Relaxed crystal structures

Nb2Co7 (Fmmm), relaxed in r2SCAN:
{"group": "Fmmm", "cell": {"a": 4.456, "b": 8.31, "c": 11.884}, "sites": [["Nb", "8i", 0, 0, 0.3665], ["Co", "4a", 0, 0, 0], ["Co", "8e", 0.25, 0.25, 0], ["Co", "16m", 0, 0.1625, 0.1763]]}

CoRh (P4/mmm), relaxed in r2SCAN:
{"group": "P4/mmm", "cell": {"a": 2.675, "c": 3.561}, "sites": [["Co", "1a", 0, 0, 0], ["Rh", "1d", 0.5, 0.5, 0.5]]}

Co3Rh5 (P4/mmm), relaxed in r2SCAN:
{"group": "P4/mmm", "cell": {"a": 3.765, "c": 7.312}, "sites": [["Rh", "1a", 0, 0, 0], ["Co", "1c", 0.5, 0.5, 0], ["Co", "1b", 0, 0, 0.5], ["Co", "1d", 0.5, 0.5, 0.5], ["Rh", "4i", 0, 0.5, 0.2567]]}

Co3Rh4Cd (P4/mmm), relaxed in r2SCAN:
{"group": "P4/mmm", "cell": {"a": 4.228, "c": 6.219}, "sites": [["Cd", "1a", 0, 0, 0], ["Co", "1c", 0.5, 0.5, 0], ["Co", "1b", 0, 0, 0.5], ["Co", "1d", 0.5, 0.5, 0.5], ["Rh", "4i", 0, 0.5, 0.2699]]}

LiCo3Rh4 (P4/mmm), relaxed in r2SCAN:
{"group": "P4/mmm", "cell": {"a": 4.171, "c": 5.866}, "sites": [["Li", "1a", 0, 0, 0], ["Co", "1c", 0.5, 0.5, 0], ["Co", "1b", 0, 0, 0.5], ["Co", "1d", 0.5, 0.5, 0.5], ["Rh", "4i", 0, 0.5, 0.2482]]}

LiCo3Rh4 (I4/mmm), relaxed in r2SCAN:
{"group": "I4/mmm", "cell": {"a": 4.168, "c": 11.742}, "sites": [["Li", "2a", 0, 0, 0], ["Co", "2b", 0, 0, 0.5], ["Co", "4e", 0, 0, 0.2491], ["Rh", "8g", 0, 0.5, 0.1238]]}

LiCo3Rh4 (P-6m2), relaxed in r2SCAN:
{"group": "P-6m2", "cell": {"a": 5.328, "c": 4.118}, "sites": [["Li", "1a", 0, 0, 0], ["Co", "3j", 0.4964, 0.5036, 0], ["Rh", "1f", "2/3", "1/3", 0.5], ["Rh", "3k", 0.1646, 0.8354, 0.5]]}

LiCo3Rh4 (Im-3m), relaxed in r2SCAN:
{"group": "Im-3m", "cell": {"a": 5.889}, "sites": [["Li", "2a", 0, 0, 0], ["Co", "6b", 0, 0.5, 0.5], ["Rh", "8c", 0.25, 0.25, 0.25]]}
